Relaxed crystal structures

Ga3IrSe3 (Cm), relaxed in r2SCAN+rVV10:
{"group": "Cm", "cell": {"a": 7.061, "b": 7.802, "c": 5.856, "beta": 118.28}, "sites": [["Ir", "2a", 0, 0, 0], ["Ga", "2a", 0.6231, 0, 0.8852], ["Ga", "4b", 0.0587, 0.2046, 0.3314], ["Se", "2a", 0.422, 0, 0.1484], ["Se", "4b", 0.9332, 0.2288, 0.6554]]}

GaIr3Se5 (Pmn21), relaxed in r2SCAN+rVV10:
{"group": "Pmn2_1", "cell": {"a": 11.422, "b": 4.896, "c": 5.982}, "sites": [["Ir", "2a", 0, 0.7263, 0], ["Ir", "4b", 0.3321, 0.7598, 0.0032], ["Ga", "2a", 0, 0.9502, 0.3721], ["Se", "4b", 0.3375, 0.9742, 0.373], ["Se", "2a", 0, 0.5246, 0.6119], ["Se", "4b", 0.3379, 0.5523, 0.6345]]}

GaIr3Se5 (P21), no spin, relaxed in r2SCAN+rVV10:
{"group": "P2_1", "cell": {"a": 6.189, "b": 5.987, "c": 9.072, "beta": 94.84}, "sites": [["Ir", "2a", 0.0834, 0, 0.668], ["Ir", "2a", 0.7479, 0.0032, -0.0028], ["Ir", "2a", 0.4098, 0.0042, 0.3377], ["Ga", "2a", 0.2309, 0.3724, 0.7357], ["Se", "2a", 0.895, 0.3683, 0.0761], ["Se", "2a", 0.5607, 0.3741, 0.4034], ["Se", "2a", 0.9613, 0.6177, 0.5916], ["Se", "2a", 0.6051, 0.6291, 0.9246], ["Se", "2a", 0.2687, 0.6379, 0.2698]]}

GaIr3Se5 (P21), no spin, relaxed in r2SCAN+rVV10:
{"group": "P2_1", "cell": {"a": 7.069, "b": 4.893, "c": 9.71, "beta": 95.93}, "sites": [["Ir", "2a", 0.9184, 0, 0.6662], ["Ir", "2a", 0.2468, -0.0117, -0.0002], ["Ir", "2a", 0.5897, -0.0023, 0.3381], ["Ga", "2a", 0.6624, 0.2049, 0.7927], ["Se", "2a", 0.0092, 0.2139, 0.1269], ["Se", "2a", 0.3355, 0.218, 0.4503], ["Se", "2a", 0.1654, 0.8012, 0.532], ["Se", "2a", 0.5007, 0.7782, 0.8747], ["Se", "2a", 0.8318, 0.791, 0.2133]]}

GaIrSe2 (Pmc21), no spin, relaxed in r2SCAN+rVV10:
{"group": "Pmc2_1", "cell": {"a": 3.812, "b": 5.063, "c": 16.253}, "sites": [["Ir", "2a", 0, 0.0781, 0], ["Ir", "2b", 0.5, 0.5826, 0.1797], ["Ga", "2a", 0, 0.8495, 0.2233], ["Ga", "2b", 0.5, 0.4209, 0.3183], ["Se", "2b", 0.5, 0.7995, 0.0494], ["Se", "2a", 0, 0.2719, 0.142], ["Se", "2b", 0.5, 0.3603, 0.9564], ["Se", "2a", 0, 0.1203, 0.3576]]}

GaRh3Se5 (Pmn21), relaxed in r2SCAN+rVV10:
{"group": "Pmn2_1", "cell": {"a": 11.299, "b": 4.913, "c": 5.996}, "sites": [["Rh", "2a", 0, 0.724, 0], ["Rh", "4b", 0.3335, 0.7621, 0.0027], ["Ga", "2a", 0, 0.9438, 0.3713], ["Se", "4b", 0.3374, 0.9679, 0.3766], ["Se", "2a", 0, 0.5265, 0.6128], ["Se", "4b", 0.3386, 0.5598, 0.6333]]}

GaIrSe (Pmn21), relaxed in r2SCAN:
{"group": "Pmn2_1", "cell": {"a": 2.968, "b": 5.637, "c": 6.342}, "sites": [["Ir", "2a", 0, 0.737, 0], ["Ga", "2a", 0, 0.9335, 0.3439], ["Se", "2a", 0, 0.5814, 0.6166]]}

GaIrSe (P21/c), no spin, relaxed in r2SCAN+rVV10:
{"group": "P2_1/c", "cell": {"a": 6.337, "b": 6.357, "c": 6.295, "beta": 124.68}, "sites": [["Ir", "4e", 0.2394, -0.0076, 0.239], ["Ga", "4e", 0.3443, 0.3372, 0.1551], ["Se", "4e", 0.1649, 0.6137, 0.3238]]}

Ga3IrSe3 (R3m), relaxed in r2SCAN+rVV10:
{"group": "R3m", "cell": {"a": 7.806, "c": 8.162}, "sites": [["Ir", "3a", 0, 0, 0], ["Ga", "9b", 0.1444, 0.8556, 0.1768], ["Se", "9b", 0.8393, 0.1607, 0.8093]]}

Ga3IrSe3 (Pmn21), relaxed in r2SCAN+rVV10:
{"group": "Pmn2_1", "cell": {"a": 7.752, "b": 5.896, "c": 6.255}, "sites": [["Ir", "2a", 0, -0.008, 0], ["Ga", "2a", 0, 0.1359, 0.6383], ["Ga", "4b", 0.2066, 0.2835, 0.0589], ["Se", "2a", 0, 0.8178, 0.3912], ["Se", "4b", 0.2363, 0.6878, 0.9506]]}
